Relaxed structures: Pnma SrNbO3(101) on P4/nmm InBi(001)

2 cells of SrNbO3(101) on 5 of InBi(001), with [1-1-1] along [120]; the film is strained by −4.2% and −4.4% in the plane and +3.8% along its normal. The learned potential PET-MAD placed the film on the substrate, for up to three pairs of terminations. DFT then relaxed up to 6 Å on each side of the interface, with the rest of the substrate held and the rest of the film rigid, and the same atoms of each slab alone.

The interface (30 Bi, 30 In, 24 Nb, 72 O and 24 Sr atoms), relaxed in r2SCAN+rVV10:
180
Lattice="4.8673 9.7347 0 -9.7347 4.8673 0 0 0 40.32" pbc="T T F"
Bi -4.854 2.441 6.558
Bi 0.013 2.441 6.558
Bi -4.854 7.308 6.558
Bi 0.013 7.308 6.558
Bi -4.854 12.176 6.558
In 0.003 0.005 8.348
In -2.421 2.437 8.345
In -4.865 4.872 8.348
In 0.002 4.872 8.348
In -7.288 7.305 8.345
In -2.421 7.305 8.345
In 2.447 7.305 8.345
In -4.865 9.74 8.348
In 0.002 9.74 8.348
In -2.421 12.172 8.345
Bi -7.302 4.871 10.23
Bi -2.435 4.871 10.23
Bi 2.433 4.871 10.23
Bi -2.435 9.739 10.23
Bi 2.433 9.738 10.23
Bi -4.867 2.434 11.554
Bi 0 2.434 11.554
Bi -4.867 7.301 11.554
Bi 0 7.301 11.554
Bi -4.867 12.168 11.554
In 0 0 13.451
In -2.434 2.434 13.451
In -4.867 4.867 13.451
In 0 4.867 13.451
In -7.301 7.301 13.451
In -2.434 7.301 13.451
In 2.434 7.301 13.451
In -4.867 9.735 13.451
In 0 9.735 13.451
In -2.434 12.168 13.451
Bi -7.301 4.867 15.348
Bi -2.434 4.867 15.348
Bi 2.434 4.867 15.348
Bi -2.434 9.735 15.348
Bi 2.434 9.735 15.348
Bi -4.917 7.346 16.739
Bi 0.015 2.388 16.8
Bi 0.048 7.316 16.75
Bi -0.041 12.112 16.793
Bi -4.821 12.169 16.914
In -4.813 4.872 18.484
In -0.056 4.871 18.531
In -2.444 7.204 18.463
In -2.444 2.457 18.556
In -7.295 7.32 18.623
In 2.425 7.354 18.635
In 0.007 9.697 18.629
In -9.656 4.884 18.699
In -4.922 9.696 18.667
In -2.388 12.087 18.738
Bi -7.13 4.881 20.413
Bi 2.306 4.905 20.422
Bi -2.443 9.512 20.391
Bi 2.461 9.818 20.439
Bi -2.457 4.873 20.469
Sr 0.174 3.493 23.031
Sr -3.483 2.115 23.132
Sr -4.892 5.733 23.143
Sr -1.257 7.13 23.117
Sr -8.632 4.619 23.349
Sr 2.448 8.023 23.278
Sr -5.809 9.413 23.304
Sr -2.322 10.839 23.378
O -4.793 11.883 23.427
O -0.983 1.24 23.513
O -5.803 3.244 23.493
O 1.029 5.931 23.49
O -7.22 7.082 23.468
O -3.687 8.071 23.482
O 0.028 9.43 23.47
O -2.267 4.425 23.567
Nb -1.144 0.984 25.422
Nb -5.982 3.377 25.431
O 1.434 3.847 25.432
O -6.203 5.335 25.385
Nb 1.233 5.805 25.42
Nb -7.239 7.032 25.401
Nb -3.579 8.197 25.432
O -1.624 8.415 25.442
O 3.923 8.743 25.364
Nb 0.077 9.45 25.402
O -3.799 10.174 25.447
O 1.762 10.504 25.379
O -6.523 10.876 25.4
Nb -4.806 11.89 25.413
O -3.087 12.89 25.41
Nb -2.352 4.579 25.453
O -3.421 6.231 25.479
O 1.121 7.789 25.525
O -5.562 8.057 25.544
O -4.034 3.568 25.59
O -0.719 5.656 25.584
O -8.894 5.981 25.564
O -0.951 11.126 25.576
O -1.356 2.906 25.721
Sr -3.555 2.124 27.531
O -6.063 3.412 27.549
Sr -4.814 5.794 27.528
O 1.291 5.815 27.545
O -7.206 7 27.55
O -3.567 8.209 27.545
Sr 2.522 8.24 27.537
O 0.108 9.426 27.55
Sr -6.018 9.478 27.533
O -4.801 11.917 27.525
O -1.16 0.845 27.552
Sr 0.119 3.39 27.587
Sr -8.444 4.577 27.567
O -2.372 4.653 27.592
Sr -1.15 7.052 27.579
Sr -2.377 10.668 27.562
Nb -1.143 0.927 29.625
O 0.544 1.959 29.615
O -2.17 2.617 29.594
Nb -6.013 3.372 29.626
O -4.327 4.4 29.622
Nb -2.36 4.588 29.624
Nb 1.288 5.805 29.626
O 2.974 6.833 29.622
Nb -7.22 7.012 29.625
Nb -3.577 8.227 29.625
O -7.416 8.982 29.583
O -1.89 9.26 29.615
Nb 0.081 9.446 29.625
O -4.604 9.918 29.594
O -0.115 11.415 29.583
Nb -4.794 11.889 29.624
O -0.393 4.764 29.662
O -7.048 5.047 29.696
O -2.537 6.551 29.684
O -5.257 7.194 29.663
O 0.253 7.481 29.696
O 2.044 9.627 29.663
O -2.826 12.065 29.662
O -4.971 13.852 29.684
O -1.145 0.956 31.71
Sr -3.576 2.141 31.747
O -5.984 3.333 31.71
O -2.37 4.546 31.709
O 1.317 5.767 31.71
O -7.248 7.042 31.71
O -3.578 8.257 31.71
Sr -6.01 9.442 31.747
O 0.053 9.476 31.71
O -4.804 11.847 31.709
Sr 0.071 3.359 31.778
Sr -8.447 4.577 31.795
Sr -4.795 5.791 31.764
Sr -1.146 7.011 31.795
Sr 2.506 8.224 31.764
Sr -2.363 10.66 31.778
Nb -1.148 0.934 33.706
Nb -6.01 3.359 33.705
Nb -2.364 4.576 33.705
O -6.375 5.27 33.72
O -0.621 5.437 33.745
Nb 1.291 5.793 33.705
O -3.219 6.321 33.727
Nb -7.232 7.019 33.706
O 0.926 7.703 33.72
Nb -3.582 8.235 33.706
O 4.082 8.755 33.727
Nb 0.068 9.452 33.706
Nb -4.798 11.877 33.705
O -3.054 12.738 33.745
O -1.5 2.838 33.776
O -4.104 3.717 33.767
O 1.64 3.885 33.783
O -8.972 6.151 33.762
O -5.489 7.872 33.752
O -1.671 8.585 33.762
O -3.934 10.139 33.776
O 1.812 10.306 33.752
O -6.538 11.018 33.767
O -0.793 11.186 33.783

The strained slab of Pnma SrNbO3(101) alone (24 Nb, 72 O and 24 Sr atoms), relaxed in r2SCAN+rVV10:
120
Lattice="4.8673 9.7347 0 -9.7347 4.8673 0 0 0 24" pbc="T T F"
O -1.123 0.939 6.832
Sr -3.571 2.16 6.804
O -5.989 3.346 6.832
Sr 0.083 3.37 6.815
Sr -8.44 4.595 6.808
O -2.358 4.564 6.832
Sr -4.784 5.805 6.798
O 1.311 5.781 6.832
O -7.239 7.018 6.832
Sr -1.137 7.027 6.808
O -3.557 8.239 6.832
Sr 2.516 8.239 6.798
Sr -6.007 9.462 6.804
O 0.063 9.451 6.832
Sr -2.35 10.671 6.814
O -4.792 11.865 6.832
Nb -1.134 0.93 8.858
O -1.312 2.9 8.902
Nb -6.005 3.366 8.857
O -4.034 3.544 8.895
O 1.476 3.829 8.908
Nb -2.351 4.584 8.858
O -6.175 5.334 8.86
O -0.673 5.628 8.872
Nb 1.296 5.8 8.858
O -8.899 5.972 8.896
O -3.396 6.261 8.866
Nb -7.219 7.013 8.858
O 1.126 7.768 8.86
O -5.538 8.056 8.87
Nb -3.568 8.231 8.857
O -1.599 8.406 8.896
O 3.905 8.695 8.866
Nb 0.082 9.447 8.858
O -3.745 10.201 8.902
O 1.763 10.49 8.87
O -6.468 10.845 8.896
O -0.958 11.13 8.908
Nb -4.784 11.885 8.857
O -3.106 12.929 8.871
O -1.14 0.897 10.971
Sr -3.567 2.145 10.962
O -6.028 3.387 10.972
Sr 0.083 3.363 10.991
Sr -8.436 4.581 10.991
O -2.344 4.607 10.971
Sr -4.784 5.793 10.963
O 1.273 5.82 10.972
O -7.192 6.983 10.971
Sr -1.136 7.015 10.991
O -3.574 8.198 10.971
Sr 2.517 8.227 10.963
Sr -6 9.446 10.962
O 0.108 9.417 10.971
Sr -2.351 10.664 10.991
O -4.777 11.908 10.971
Nb -1.135 0.917 13.044
O 0.552 1.95 13.034
O -2.162 2.607 13.014
Nb -6.004 3.362 13.045
O -4.318 4.39 13.041
Nb -2.351 4.579 13.044
Nb 1.297 5.796 13.045
O 2.983 6.824 13.041
Nb -7.211 7.003 13.044
Nb -3.568 8.218 13.044
O -7.408 8.972 13.003
O -1.881 9.251 13.034
Nb 0.09 9.437 13.044
O -4.595 9.908 13.014
O -0.107 11.406 13.003
Nb -4.785 11.88 13.044
O -0.384 4.754 13.081
O -7.039 5.038 13.115
O -2.529 6.542 13.103
O -5.249 7.184 13.083
O 0.262 7.471 13.115
O 2.052 9.618 13.083
O -2.818 12.055 13.081
O -4.962 13.842 13.103
O -1.136 0.947 15.129
O -5.975 3.323 15.13
O -2.362 4.536 15.129
O 1.326 5.757 15.13
O -7.239 7.033 15.129
O -3.57 8.248 15.129
O 0.062 9.466 15.129
O -4.795 11.837 15.129
Sr -3.568 2.131 15.166
Sr 0.08 3.35 15.197
Sr -8.438 4.568 15.214
Sr -4.786 5.781 15.184
Sr -1.137 7.001 15.214
Sr 2.515 8.215 15.184
Sr -6.001 9.432 15.166
Sr -2.354 10.651 15.197
Nb -1.139 0.924 17.125
Nb -6.001 3.35 17.124
Nb -2.356 4.566 17.124
O -6.366 5.26 17.14
Nb 1.3 5.783 17.124
O -3.21 6.312 17.146
Nb -7.224 7.009 17.125
O 0.935 7.694 17.14
Nb -3.573 8.225 17.125
O 4.091 8.745 17.146
Nb 0.077 9.443 17.125
Nb -4.789 11.867 17.124
O -1.491 2.829 17.195
O -4.095 3.708 17.186
O 1.649 3.875 17.202
O -0.612 5.427 17.164
O -8.963 6.142 17.182
O -5.48 7.863 17.172
O -1.662 8.576 17.182
O -3.925 10.13 17.195
O 1.821 10.296 17.172
O -6.529 11.009 17.186
O -0.784 11.176 17.202
O -3.045 12.728 17.164

The interface (30 Bi, 30 In, 24 Nb, 72 O and 24 Sr atoms), relaxed in r2SCAN+rVV10:
180
Lattice="4.8673 9.7347 0 -9.7347 4.8673 0 0 0 40.32" pbc="T T F"
Bi -4.854 2.441 6.751
Bi 0.013 2.441 6.751
Bi -4.854 7.308 6.751
Bi 0.013 7.308 6.751
Bi -4.854 12.176 6.751
In 0.003 0.005 8.54
In -2.421 2.437 8.537
In -4.865 4.872 8.54
In 0.002 4.872 8.54
In -7.288 7.305 8.537
In -2.421 7.305 8.537
In 2.447 7.305 8.537
In -4.865 9.74 8.54
In 0.002 9.74 8.54
In -2.421 12.172 8.537
Bi -7.302 4.871 10.422
Bi -2.435 4.871 10.422
Bi 2.433 4.871 10.422
Bi -2.435 9.739 10.422
Bi 2.433 9.738 10.422
Bi -4.867 2.434 11.746
Bi 0 2.434 11.746
Bi -4.867 7.301 11.746
Bi 0 7.301 11.746
Bi -4.867 12.168 11.746
In 0 0 13.644
In -2.434 2.434 13.644
In -4.867 4.867 13.644
In 0 4.867 13.644
In -7.301 7.301 13.644
In -2.434 7.301 13.644
In 2.434 7.301 13.644
In -4.867 9.735 13.644
In 0 9.735 13.644
In -2.434 12.168 13.644
Bi -7.301 4.867 15.541
Bi -2.434 4.867 15.541
Bi 2.434 4.867 15.541
Bi -2.434 9.735 15.541
Bi 2.434 9.735 15.541
Bi -4.719 12.33 16.771
Bi -4.9 7.434 16.959
Bi -4.482 2.591 17.436
Bi -0.856 2.677 17.577
Bi 0.942 7.075 17.583
In -7.687 7.115 18.018
In -2.039 7.398 17.963
In -2.375 12.094 18.618
In 4.556 9.684 18.677
In -4.964 9.908 18.698
In 0.125 9.691 18.819
In -4.967 5.181 19.001
In 0.009 4.84 19.542
In -2.755 2.94 20.109
In 2.688 6.5 20.127
Bi -2.45 9.637 20.324
Bi -7.584 4.747 20.35
Bi 2.395 9.56 20.663
Bi -2.526 6.039 20.765
Bi -7.397 8.234 20.868
Nb -3.029 1.629 23.019
Nb 2.901 7.893 23.053
O -0.045 10.761 23.096
O -4.96 13.329 23.123
O -1.156 2.227 23.163
Nb -7.967 4.163 23.203
O 1.001 7.323 23.202
Nb -1.913 10.224 23.16
O -2.493 12.068 23.241
Nb 0.619 2.959 23.265
O -3.611 3.485 23.278
O -6.043 4.718 23.329
O -0.057 4.761 23.275
Nb -4.235 5.358 23.261
Nb -0.766 6.557 23.276
O -4.92 7.195 23.277
Nb -5.643 9.02 23.253
O -3.852 9.702 23.331
O -6.298 10.883 23.272
O -1.465 8.368 23.382
O -8.462 6.003 23.473
O 2.367 9.637 23.848
O -2.509 5.96 23.993
O -7.353 8.416 24.013
Sr -5.499 2.889 25.081
Sr -4.376 11.491 25.096
Sr -0.639 0.513 25.211
Sr 1.748 5.486 25.231
Sr -6.703 6.482 25.247
Sr -3.17 7.905 25.241
Sr 0.474 9.037 25.17
Sr -1.899 4.044 25.26
O -7.98 4.073 25.319
O -1.916 10.291 25.304
O -3.149 1.837 25.352
O 0.348 2.917 25.375
O -4.451 5.255 25.364
O -0.5 6.619 25.358
O 3.008 7.689 25.352
O -5.401 9.126 25.377
Nb -3.126 1.72 27.334
O -8.199 6.101 27.336
O -2.633 6.364 27.323
Nb 2.98 7.808 27.336
O -0.908 8.554 27.346
O -7.501 8.798 27.334
O 1.954 9.496 27.319
O -1.17 1.933 27.432
Nb 0.531 2.931 27.358
Nb -7.985 4.138 27.354
O -6.036 4.37 27.421
O -0.451 4.64 27.442
Nb -4.333 5.362 27.364
Nb -0.679 6.597 27.36
O -5.314 7.071 27.352
Nb -5.54 9.03 27.364
Nb -1.905 10.251 27.351
O -0.215 11.256 27.357
O -2.926 11.924 27.424
O -5.08 13.696 27.368
O -3.325 3.671 27.471
O 1.279 6.824 27.46
O -3.585 9.238 27.452
O -5.766 10.987 27.456
Sr -0.679 0.497 29.442
Sr -5.543 2.924 29.408
Sr 1.758 5.358 29.408
Sr -6.761 6.577 29.395
Sr -3.113 7.798 29.442
Sr 0.539 9.011 29.395
O -3.126 1.668 29.453
O 0.576 2.895 29.453
O -8.017 4.187 29.454
Sr -1.896 4.15 29.454
O -4.321 5.413 29.454
O -0.716 6.62 29.454
O 2.98 7.846 29.454
O -5.56 8.969 29.453
O -1.858 10.196 29.453
Sr -4.33 11.451 29.454
Nb -3.111 1.705 31.549
O -1.436 2.762 31.515
Nb 0.543 2.923 31.548
O -4.162 3.388 31.499
Nb -7.979 4.148 31.549
O 0.37 4.899 31.496
O -6.305 5.207 31.511
Nb -4.329 5.364 31.549
Nb -0.678 6.582 31.549
O 0.996 7.641 31.511
Nb 2.972 7.797 31.549
O -7.221 7.95 31.549
Nb -5.545 9.006 31.549
O -3.869 10.063 31.515
Nb -1.891 10.224 31.548
O 0.08 10.384 31.549
O -6.596 10.689 31.499
O -2.063 12.2 31.496
O -2.354 5.522 31.551
O -9.039 5.817 31.564
O -4.485 7.337 31.561
O -1.738 8.251 31.564
O 2.816 9.77 31.561
O -4.788 12.823 31.551
Sr -0.678 0.503 33.605
O -3.103 1.726 33.614
Sr -5.541 2.92 33.573
O 0.514 2.935 33.614
O -7.949 4.132 33.612
Sr -1.889 4.133 33.595
O -4.35 5.333 33.612
Sr 1.76 5.353 33.573
Sr -6.754 6.559 33.587
O -0.648 6.566 33.612
Sr -3.112 7.804 33.605
O 2.951 7.767 33.612
O -5.536 9.027 33.614
Sr 0.547 8.992 33.587
O -1.919 10.236 33.614
Sr -4.323 11.434 33.595

The strained slab of Pnma SrNbO3(101) alone (24 Nb, 72 O and 24 Sr atoms), relaxed in r2SCAN+rVV10:
120
Lattice="4.8673 9.7347 0 -9.7347 4.8673 0 0 0 24" pbc="T T F"
O -1.379 2.632 6.812
O -4.004 3.468 6.807
O 0.218 4.875 6.806
O -6.246 5.064 6.814
O -2.408 5.716 6.833
O 1.055 7.497 6.814
O -7.276 8.152 6.835
O -3.813 9.933 6.812
O 0.025 10.585 6.835
O -6.437 10.769 6.807
O -2.215 12.176 6.806
O -4.841 13.017 6.833
Nb -3.109 1.743 6.894
Nb 0.538 2.958 6.894
Nb -7.975 4.169 6.894
Nb -4.326 5.385 6.894
O -8.863 5.904 6.854
Nb -0.674 6.603 6.894
O -4.657 7.306 6.853
Nb 2.974 7.819 6.894
O -1.562 8.338 6.854
Nb -5.542 9.044 6.894
O 2.644 9.74 6.853
Nb -1.896 10.259 6.894
Sr -0.675 0.519 8.817
Sr -5.543 2.952 8.803
Sr -1.893 4.172 8.823
Sr 1.758 5.386 8.803
Sr -6.76 6.604 8.796
Sr -3.109 7.82 8.817
Sr 0.541 9.037 8.796
Sr -4.326 11.473 8.823
O -3.102 1.763 8.88
O 0.519 2.972 8.88
O -7.958 4.144 8.88
O -4.327 5.357 8.88
O -0.657 6.578 8.88
O 2.974 7.791 8.88
O -5.536 9.064 8.88
O -1.915 10.273 8.88
O -8.192 6.121 10.904
O -2.631 6.386 10.926
O -5.325 7.077 10.907
O -0.891 8.555 10.904
O -7.498 8.815 10.927
O 1.976 9.51 10.907
O -0.197 11.249 10.927
O -5.065 13.687 10.926
Nb -3.108 1.73 10.954
O -1.152 1.948 10.957
Nb 0.542 2.946 10.953
O -3.325 3.687 10.978
Nb -7.978 4.166 10.954
O -6.021 4.386 10.961
O -0.457 4.643 10.981
Nb -4.323 5.384 10.954
Nb -0.677 6.6 10.954
O 1.28 6.819 10.961
Nb 2.978 7.818 10.954
Nb -5.541 9.031 10.954
O -3.586 9.248 10.957
Nb -1.892 10.247 10.953
O -5.759 10.988 10.978
O -2.89 11.944 10.981
Sr -0.674 0.511 13.024
O -3.121 1.682 13.035
Sr -5.538 2.938 12.99
O 0.581 2.909 13.034
O -8.012 4.201 13.035
Sr -1.891 4.164 13.035
O -4.316 5.426 13.036
Sr 1.763 5.372 12.99
Sr -6.756 6.591 12.977
O -0.711 6.634 13.035
Sr -3.108 7.812 13.024
O 2.985 7.86 13.036
O -5.555 8.983 13.035
Sr 0.544 9.024 12.977
O -1.853 10.21 13.034
Sr -4.325 11.465 13.035
Nb -3.106 1.719 15.131
O -1.431 2.776 15.097
Nb 0.548 2.937 15.13
O -4.157 3.401 15.081
Nb -7.974 4.162 15.131
O 0.375 4.913 15.077
O -6.3 5.221 15.093
Nb -4.324 5.377 15.131
O -2.349 5.536 15.133
O -9.034 5.831 15.146
Nb -0.673 6.595 15.131
O -4.48 7.35 15.143
O 1.001 7.654 15.093
Nb 2.977 7.811 15.131
O -7.216 7.964 15.131
O -1.733 8.265 15.146
Nb -5.54 9.02 15.131
O 2.821 9.784 15.143
O -3.864 10.077 15.097
Nb -1.885 10.238 15.13
O 0.085 10.398 15.131
O -6.591 10.703 15.081
O -2.058 12.214 15.077
O -4.783 12.837 15.133
Sr -0.673 0.517 17.186
O -3.098 1.74 17.196
Sr -5.536 2.934 17.154
O 0.519 2.949 17.195
O -7.944 4.146 17.194
Sr -1.884 4.147 17.177
O -4.345 5.347 17.194
Sr 1.765 5.367 17.154
Sr -6.749 6.573 17.168
O -0.643 6.58 17.194
Sr -3.107 7.818 17.186
O 2.956 7.781 17.194
O -5.531 9.041 17.196
Sr 0.552 9.006 17.168
O -1.914 10.25 17.195
Sr -4.318 11.448 17.177

The interface (30 Bi, 30 In, 24 Nb, 72 O and 24 Sr atoms), relaxed in r2SCAN+rVV10:
180
Lattice="4.8673 9.7347 0 -9.7347 4.8673 0 0 0 43.2" pbc="T T F"
Bi -4.854 2.441 7.198
Bi 0.013 2.441 7.198
Bi -4.854 7.308 7.198
Bi 0.013 7.308 7.198
Bi -4.854 12.176 7.198
In 0.003 0.005 8.987
In -2.421 2.437 8.985
In -4.865 4.872 8.987
In 0.002 4.872 8.987
In -7.288 7.305 8.985
In -2.421 7.305 8.985
In 2.447 7.305 8.985
In -4.865 9.74 8.987
In 0.002 9.74 8.987
In -2.421 12.172 8.985
Bi -7.302 4.871 10.87
Bi -2.435 4.871 10.87
Bi 2.433 4.871 10.87
Bi -2.435 9.739 10.87
Bi 2.433 9.738 10.87
Bi -4.867 2.434 12.194
Bi 0 2.434 12.194
Bi -4.867 7.301 12.194
Bi 0 7.301 12.194
Bi -4.867 12.168 12.194
In 0 0 14.091
In -2.434 2.434 14.091
In -4.867 4.867 14.091
In 0 4.867 14.091
In -7.301 7.301 14.091
In -2.434 7.301 14.091
In 2.434 7.301 14.091
In -4.867 9.735 14.091
In 0 9.735 14.091
In -2.434 12.168 14.091
Bi -7.301 4.867 15.988
Bi -2.434 4.867 15.988
Bi 2.434 4.867 15.988
Bi -2.434 9.735 15.988
Bi 2.434 9.735 15.988
Bi 0.353 7.246 17.401
Bi -5.115 7.43 17.416
Bi 0 2.28 17.493
Bi -0.24 12.111 17.526
Bi -4.752 12.088 17.896
In -2.386 7.337 18.658
In -2.53 2.441 19.114
In -5.111 4.936 19.111
In 0.13 4.822 19.213
In 0.068 9.644 19.166
In -7.386 7.342 19.449
In -9.704 4.912 19.571
In 2.503 7.19 19.639
In -4.861 9.562 19.64
In -2.382 12.112 19.844
Bi -2.527 5.079 20.557
Bi -2.152 9.243 21.132
Bi 2.213 9.845 21.222
Bi 2.346 4.734 21.433
Bi -7.156 5.056 21.405
Sr -1.454 2.959 22.843
Sr -5.053 13.664 23.212
O -3.488 4.06 23.648
O -0.636 5.089 23.647
Sr -2.707 6.467 23.558
Sr -4.125 10.071 23.581
O -3.079 12.299 23.634
O -6.065 11.519 23.654
O -0.908 1.105 24.485
Nb -3.91 3.994 25.405
Nb -0.288 5.211 25.428
Nb -6.385 11.332 25.448
Nb -2.711 12.512 25.403
O -3.358 8.445 25.47
O -5.962 9.4 25.486
O -8.514 4.504 25.582
O -4.408 5.905 25.558
O -1.033 7.034 25.573
O -1.885 10.762 25.627
Nb 0.645 1.485 25.728
O -3.302 2.186 25.741
O 0.309 3.378 25.698
O -5.797 3.547 25.72
Nb -5.296 7.617 25.721
O 3.061 8.384 25.69
Nb 2.437 10.209 25.715
O 1.487 5.963 25.777
Nb -1.38 8.931 25.756
O -7.069 6.869 25.876
O 0.505 9.412 25.878
O -4.456 11.64 25.901
O -2.104 4.616 25.992
Sr -6.38 5.144 27.607
Sr -2.706 6.409 27.615
Sr 1.004 7.632 27.612
Sr -7.655 8.895 27.559
Sr -0.221 11.378 27.561
Sr -1.529 2.891 27.737
O -8.891 6.426 27.744
O -5.028 7.742 27.691
O -1.584 8.858 27.701
Sr -3.918 10.101 27.676
O 2.248 10.151 27.745
Sr -5.104 13.646 27.696
O -3.989 3.975 27.777
O -0.21 5.215 27.777
O -6.382 11.23 27.755
O -2.652 12.5 27.755
O -7.806 4.733 29.685
O -2.22 4.982 29.734
O -4.903 5.701 29.698
O -0.505 7.167 29.685
O -7.088 7.421 29.74
O 2.398 8.134 29.698
O 0.213 9.855 29.74
O -4.654 12.283 29.734
O -0.752 0.579 29.812
O -5.621 3.018 29.819
Nb -3.92 4.001 29.776
Nb -0.269 5.217 29.775
O 1.679 5.452 29.819
Nb -8.786 6.434 29.776
Nb -5.136 7.651 29.775
O -3.186 7.88 29.812
Nb -1.485 8.868 29.776
Nb 2.165 10.085 29.775
Nb -6.353 11.302 29.776
Nb -2.703 12.518 29.775
O -2.936 2.299 29.854
O -0.033 3.267 29.864
O -5.37 9.6 29.854
O -2.467 10.568 29.864
Sr -6.346 5.185 31.821
O -8.72 6.396 31.841
O -5.175 7.585 31.844
Sr 0.955 7.619 31.821
O -1.419 8.829 31.841
O 2.126 10.019 31.844
Sr -1.501 2.83 31.881
O -3.888 4.051 31.86
O -0.339 5.246 31.858
Sr -2.678 6.346 31.94
Sr -7.595 8.926 31.895
Sr -3.935 10.131 31.881
O -6.322 11.352 31.86
Sr -0.294 11.36 31.895
O -2.772 12.547 31.858
Sr -5.112 13.646 31.94
O -5.88 3.775 33.739
O 1.421 6.209 33.739
O -1.005 1.321 33.837
Nb -5.1 7.627 33.85
O -3.439 8.622 33.837
Nb 2.201 10.06 33.85
O -3.71 2.013 33.944
O 0.734 3.498 33.926
O -1.983 4.247 33.861
Nb -8.812 6.386 33.856
O -6.848 6.684 33.919
Nb -1.511 8.82 33.856
O 0.453 9.118 33.919
O -6.144 9.314 33.944
O -1.7 10.799 33.926
O -4.417 11.548 33.861
Nb -3.899 3.978 34.131
O -8.51 4.5 34.072
Nb -0.287 5.181 34.127
O -4.211 5.935 34.068
O -1.209 6.934 34.072
O 3.09 8.369 34.068
Nb -6.332 11.279 34.131
Nb -2.721 12.482 34.127
O -4.276 3.822 35.942
Sr -6.337 5.126 35.931
O 0.107 5.279 35.941
O 3.025 6.256 35.942
Sr 0.964 7.559 35.931
O -2.327 12.58 35.941
Sr -7.577 8.849 36.03
Sr -0.276 11.283 36.03

The strained slab of Pnma SrNbO3(101) alone (24 Nb, 72 O and 24 Sr atoms), relaxed in r2SCAN+rVV10:
120
Lattice="4.8673 9.7347 0 -9.7347 4.8673 0 0 0 25.92" pbc="T T F"
Sr -1.584 3.091 6.749
Sr -5.073 13.54 6.709
O -3.635 4.27 6.923
O -0.657 5.269 6.925
O -6.004 11.383 6.896
O -3.031 12.379 6.895
Sr -3.902 10.042 7.023
Sr -2.753 6.585 7.059
O -0.894 1.013 7.699
Nb -3.949 4.027 8.739
Nb -0.259 5.258 8.74
Nb -6.363 11.297 8.719
Nb -2.69 12.522 8.719
O -3.21 2.203 8.761
O 0.245 3.355 8.753
O -5.962 9.397 8.835
O -1.869 10.761 8.826
O -8.517 4.505 8.863
O -3.365 8.425 8.899
O 3.109 8.38 8.857
Nb 0.65 1.486 8.998
O -4.438 5.885 9.047
Nb -5.314 7.621 8.998
Nb -1.323 8.952 8.997
Nb 2.455 10.199 8.998
O -5.79 3.518 9.063
O 1.519 5.954 9.064
O -7.092 6.881 9.134
O -0.982 7.036 9.056
O 0.544 9.426 9.134
O -4.431 11.623 9.143
O -2.092 4.607 9.197
Sr -6.369 5.17 10.898
Sr -2.705 6.447 10.908
Sr 0.994 7.625 10.899
Sr -7.625 8.885 10.864
Sr -0.232 11.35 10.863
Sr -1.52 2.89 11.029
O -3.947 3.901 11.033
O -0.184 5.146 11.032
O -8.888 6.467 11.012
O -5.059 7.741 11.017
O -1.602 8.902 11.017
Sr -3.915 10.072 10.962
O 2.23 10.164 11.012
O -6.371 11.258 11.018
O -2.658 12.487 11.017
Sr -5.1 13.633 10.979
O -7.802 4.725 12.965
O -2.216 4.974 13.014
O -4.899 5.693 12.978
O -0.501 7.159 12.965
O -7.084 7.414 13.02
O 2.402 8.127 12.978
O 0.217 9.847 13.02
O -4.65 12.275 13.014
O -0.748 0.572 13.092
O -2.932 2.292 13.134
O -5.618 3.011 13.099
O -0.029 3.259 13.144
Nb -3.916 3.994 13.056
Nb -0.265 5.21 13.055
O 1.683 5.444 13.099
Nb -8.782 6.427 13.056
Nb -5.132 7.644 13.055
O -3.182 7.873 13.092
Nb -1.481 8.861 13.056
O -5.366 9.593 13.134
Nb 2.169 10.077 13.055
O -2.463 10.56 13.144
Nb -6.349 11.294 13.056
Nb -2.699 12.511 13.055
O -3.884 4.044 15.14
Sr -6.342 5.178 15.101
O -0.335 5.238 15.138
O -8.716 6.388 15.121
O -5.171 7.577 15.124
Sr 0.959 7.611 15.101
O -1.415 8.822 15.121
O 2.13 10.011 15.124
O -6.318 11.345 15.14
O -2.769 12.539 15.138
Sr -1.498 2.823 15.161
Sr -2.674 6.338 15.22
Sr -7.592 8.918 15.175
Sr -3.931 10.124 15.161
Sr -0.291 11.352 15.175
Sr -5.108 13.639 15.22
O -5.876 3.768 17.019
O 1.425 6.202 17.019
O -1.001 1.314 17.117
O -1.979 4.239 17.141
Nb -8.809 6.378 17.137
Nb -5.096 7.619 17.13
O -3.435 8.615 17.117
Nb -1.508 8.812 17.137
Nb 2.205 10.053 17.13
O -4.413 11.54 17.141
O -3.706 2.005 17.224
O 0.738 3.491 17.206
O -6.844 6.677 17.199
O 0.457 9.111 17.199
O -6.14 9.306 17.224
O -1.696 10.792 17.206
O -4.207 5.928 17.348
O 3.094 8.361 17.348
Nb -3.895 3.97 17.411
O -8.506 4.493 17.353
Nb -0.284 5.174 17.408
O -1.205 6.926 17.353
Nb -6.328 11.271 17.411
Nb -2.717 12.475 17.408
O -4.272 3.814 19.222
Sr -6.333 5.118 19.211
O 0.111 5.271 19.221
O 3.029 6.248 19.222
Sr 0.968 7.552 19.211
O -2.323 12.572 19.221
Sr -7.573 8.842 19.31
Sr -0.272 11.275 19.31
